Zr3Zn4Si2 (P-62m)

This crystal was modelled from Sc3Zn4Si2 (P-62m; itself a constructed crystal) by replacing Sc by Zr.

Method
The geometry is from r2SCAN (our DFT code, 500 eV cutoff) under symmetry constraints. Values from the hybrid HSE06 (our DFT code), PBEsol (our DFT code) and the hybrid HSEsol+SOC (our DFT code) follow a separate relaxation.

Computing times, on virtual CPUs of a shared AMD EPYC server
Method | k-points | One run
r2SCAN (our DFT code) | 6×6×8 | 46 s on 1 CPU
PBEsol (our DFT code) | 6×6×8 | 29 s on 1 CPU
r2SCAN+SOC (our DFT code) | 6×6×8 | 72 s on 2 CPUs
OFR2 (VASP) | 6×6×8 | not given
HSEsol+SOC (our DFT code) | 6×6×8 | 4.7 min on 16 CPUs
HSE06 (our DFT code) | 6×6×8 | 55 s on 6 CPUs
One run is the wall time to compute the 9-atom cell from scratch, at fixed geometry with those k-points, plus any analysis of its bands, orbitals and charges, which differs between methods.

HSE06 tends to make a metal's bands too wide and its moments too large, so a GGA is often nearer to measurement. HSEsol+SOC tends to make a metal's bands too wide and its moments too large, so a GGA is often nearer to measurement. HSEsol is HSE06's screened hybrid on PBEsol in place of PBE. The density of states is a broadened average over interpolated bands, and can be 20% or more from the value at the Fermi level itself.

Properties
Property | Method and value
Formation energy (eV/atom) | r2SCAN gives −0.515, HSE06 gives −0.502, PBEsol gives −0.529
Volume per atom (Å³) | r2SCAN gives 16.45, HSE06 gives 16.62, PBEsol gives 16.09, HSEsol+SOC gives 16.17
Bulk modulus (GPa) | r2SCAN gives 126, HSE06 gives 123, PBEsol gives 130
Density of states at E_F (states/eV per atom) | r2SCAN gives 0.64, HSE06 gives 0.51, PBEsol gives 0.69, HSEsol+SOC gives 0.51
Shear modulus (GPa) | r2SCAN gives 48, HSE06 gives 46, PBEsol gives 49
Debye temperature from elasticity (K) | r2SCAN gives 352, HSE06 gives 348, PBEsol gives 354
Highest phonon at Γ (cm⁻¹) | HSE06 gives 331, PBEsol gives 344

It has no band gap in r2SCAN, and the states at the Fermi level are mainly Zr d. It has none in HSEsol+SOC or HSE06 either.

Stability
At 0 K, PBEsol finds no imaginary vibration at the zone centre.

Structure
The crystal is hexagonal (P-62m). Its primitive cell in fractional coordinates:
a, b, c = 6.628, 6.628, 3.891 Å; α, β, γ = 90°, 90°, 120°
Si 0.6667 0.3333 0.5
Si 0.3333 0.6667 0.5
Zr 0 0.5834 0
Zr 0.5834 0 0
Zr 0.4166 0.4166 0
Zn 0 0 0
Zn 0 0.2454 0.5
Zn 0.2454 0 0.5
Zn 0.7546 0.7546 0.5